Orthorhombic WPd2Cu from first principles

WPd2Cu was modelled from VPd2Cu (I4/mmm; itself a constructed crystal) by replacing V by W.

Method
The geometry is from r2SCAN (VASP, 500 eV cutoff) under symmetry constraints. Single-point runs followed with optB86b-vdW (VASP). Values from PBEsol (GPAW) and the machine-learned potential MACE-MPA-0 follow a separate relaxation.

Computing times, on virtual CPUs of a shared Intel Xeon server
Method | k-points | One run
r2SCAN (VASP) | 9×9×8 | not given
r2SCAN (GPAW) | 9×9×8 | 11 min on 8 CPUs
PBEsol (GPAW) | 9×9×8 | 2.8 min on 8 CPUs
optB86b-vdW (VASP) | 9×9×8 | not given
OFR2 (VASP) | 9×9×8 | not given
MACE-MPA-0 | n/a | under 1 s on 1 CPU
One run is the wall time to compute the 8-atom cell from scratch, at fixed geometry with those k-points, plus any analysis of its bands, orbitals and charges, which differs between methods.

To within 0.02 Å, the relaxed crystal has the higher symmetry I4/mmm. In a test of crystals so near a higher symmetry, about one in twenty had stopped over 1 meV per atom short of its minimum. The density of states is a broadened average over interpolated bands, and can be 20% or more from the value at the Fermi level itself.

Properties
Property | r2SCAN | PBEsol | MACE-MPA-0 | optB86b-vdW
Formation energy (eV/atom) | 0.125 | 0.063 | 0.063 | n/a
Volume per atom (Å³) | 14.12 | 13.90 | 14.33 | n/a
Bulk modulus (GPa) | n/a | n/a | 210 | n/a
Density of states within 0.4 eV of E_F (states/eV per atom) | 0.71 | 0.74 | n/a | 0.77

It has no band gap in r2SCAN, and the states at the Fermi level are mainly W d and Pd d.

Stability
At 0 K, MACE-MPA-0 finds no imaginary vibration in a supercell of 64 atoms. In r2SCAN it is unstable against its elements.

Structure
The crystal is orthorhombic (Fmmm). Its 8-atom cell in fractional coordinates:
a, b, c = 4.746, 4.746, 5.374 Å; α, β, γ = 90°, 90°, 68.99°
W 0 0 0
W 0.5 0.5 0.5
Cu 0.5 0.5 0
Cu 0 0 0.5
Pd 0 0.5 0.75
Pd 0.5 0 0.75
Pd 0.5 0 0.25
Pd 0 0.5 0.25